Relaxed structures from a DFT study of the reaction Cl* + H* → HCl(g) (recombinative desorption) with one atom from each of two neighbouring top atoms that aren't dimerised (SiH-Cl and SiH-H) on otherwise H-covered Si(001)-2×1, strained by +3.0% in its plane

They can include metastable forms and reference structures, such as a clean host or a free molecule. Learned potentials proposed many of the starting structures, and made any amorphous part.

A slab (H48Si112), relaxed in r2SCAN+rVV10 with the first 64 atoms held:
160
Lattice="15.836 0 0 0 15.836 0 0 0 25" pbc="T T F"
H 1.98 0.826 6
H 5.939 0.826 6
H 9.898 0.826 6
H 13.857 0.826 6
H 1.98 3.134 6
H 5.939 3.134 6
H 9.898 3.134 6
H 13.857 3.134 6
H 1.98 4.785 6
H 5.939 4.785 6
H 9.898 4.785 6
H 13.857 4.785 6
H 1.98 7.093 6
H 5.939 7.093 6
H 9.898 7.093 6
H 13.857 7.093 6
H 1.98 8.743 6
H 5.939 8.743 6
H 9.898 8.743 6
H 13.857 8.743 6
H 1.98 11.052 6
H 5.939 11.052 6
H 9.898 11.052 6
H 13.857 11.052 6
H 1.98 12.703 6
H 5.939 12.703 6
H 9.898 12.703 6
H 13.857 12.703 6
H 1.98 15.011 6
H 5.939 15.011 6
H 9.898 15.011 6
H 13.857 15.011 6
Si 1.98 1.98 6.942
Si 5.939 1.98 6.942
Si 9.898 1.98 6.942
Si 13.857 1.98 6.942
Si 1.98 5.939 6.942
Si 5.939 5.939 6.942
Si 9.898 5.939 6.942
Si 13.857 5.939 6.942
Si 1.98 9.898 6.942
Si 5.939 9.898 6.942
Si 9.898 9.898 6.942
Si 13.857 9.898 6.942
Si 1.98 13.857 6.942
Si 5.939 13.857 6.942
Si 9.898 13.857 6.942
Si 13.857 13.857 6.942
Si 0 1.98 8.273
Si 3.959 1.98 8.273
Si 7.918 1.98 8.273
Si 11.877 1.98 8.273
Si 0 5.939 8.273
Si 3.959 5.939 8.273
Si 7.918 5.939 8.273
Si 11.877 5.939 8.273
Si 0 9.898 8.273
Si 3.959 9.898 8.273
Si 7.918 9.898 8.273
Si 11.877 9.898 8.273
Si 0 13.857 8.273
Si 3.959 13.857 8.273
Si 7.918 13.857 8.273
Si 11.877 13.857 8.273
Si 3.992 0 9.601
Si 7.885 0 9.601
Si 11.91 0 9.601
Si 15.803 0 9.601
Si 3.992 3.959 9.6
Si 7.885 3.959 9.6
Si 11.91 3.959 9.601
Si 15.803 3.959 9.601
Si 3.992 7.918 9.601
Si 7.885 7.918 9.601
Si 11.91 7.918 9.601
Si 15.803 7.918 9.601
Si 3.992 11.877 9.601
Si 7.885 11.877 9.601
Si 11.91 11.877 9.6
Si 15.803 11.877 9.6
Si 1.979 0 10.835
Si 9.898 0 10.835
Si 1.98 3.959 10.835
Si 9.897 3.959 10.835
Si 1.98 7.918 10.835
Si 9.897 7.918 10.835
Si 1.979 11.877 10.835
Si 9.897 11.877 10.835
Si 5.939 0 11.021
Si 13.856 0 11.021
Si 5.938 3.959 11.021
Si 13.856 3.959 11.022
Si 5.938 7.918 11.022
Si 13.857 7.918 11.022
Si 5.939 11.877 11.021
Si 13.856 11.877 11.021
Si 1.98 1.979 12.113
Si 9.897 1.98 12.113
Si 1.979 5.938 12.113
Si 9.897 5.939 12.113
Si 1.979 9.897 12.113
Si 9.897 9.897 12.113
Si 1.979 13.856 12.113
Si 9.897 13.856 12.113
Si 5.938 1.98 12.4
Si 13.856 1.98 12.4
Si 5.938 5.938 12.4
Si 13.856 5.938 12.4
Si 5.938 9.898 12.4
Si 13.856 9.898 12.4
Si 5.938 13.856 12.4
Si 13.856 13.856 12.4
Si 0.13 1.98 13.595
Si 3.829 1.979 13.595
Si 8.047 1.98 13.595
Si 11.747 1.98 13.595
Si 0.13 5.938 13.596
Si 3.829 5.938 13.595
Si 8.048 5.939 13.595
Si 11.747 5.939 13.596
Si 0.13 9.897 13.595
Si 3.829 9.898 13.595
Si 8.047 9.897 13.596
Si 11.747 9.897 13.596
Si 0.13 13.856 13.596
Si 3.829 13.856 13.596
Si 8.047 13.856 13.595
Si 11.747 13.857 13.595
Si 0.769 0 14.771
Si 3.191 0 14.77
Si 8.686 0 14.77
Si 11.108 0 14.77
Si 0.769 3.959 14.771
Si 3.191 3.959 14.771
Si 8.686 3.959 14.77
Si 11.108 3.959 14.77
Si 0.769 7.918 14.77
Si 3.19 7.918 14.77
Si 8.686 7.918 14.771
Si 11.108 7.918 14.771
Si 0.768 11.877 14.77
Si 3.19 11.877 14.77
Si 8.687 11.877 14.77
Si 11.108 11.877 14.77
H 0.276 0 16.181
H 3.683 0.001 16.181
H 8.194 0 16.181
H 11.599 0 16.181
H 0.277 3.959 16.181
H 3.683 3.959 16.181
H 8.194 3.959 16.181
H 11.601 3.959 16.181
H 0.276 7.918 16.181
H 3.683 7.919 16.18
H 8.195 7.918 16.181
H 11.6 7.918 16.181
H 0.276 11.876 16.181
H 3.682 11.877 16.181
H 8.194 11.877 16.181
H 11.601 11.877 16.181
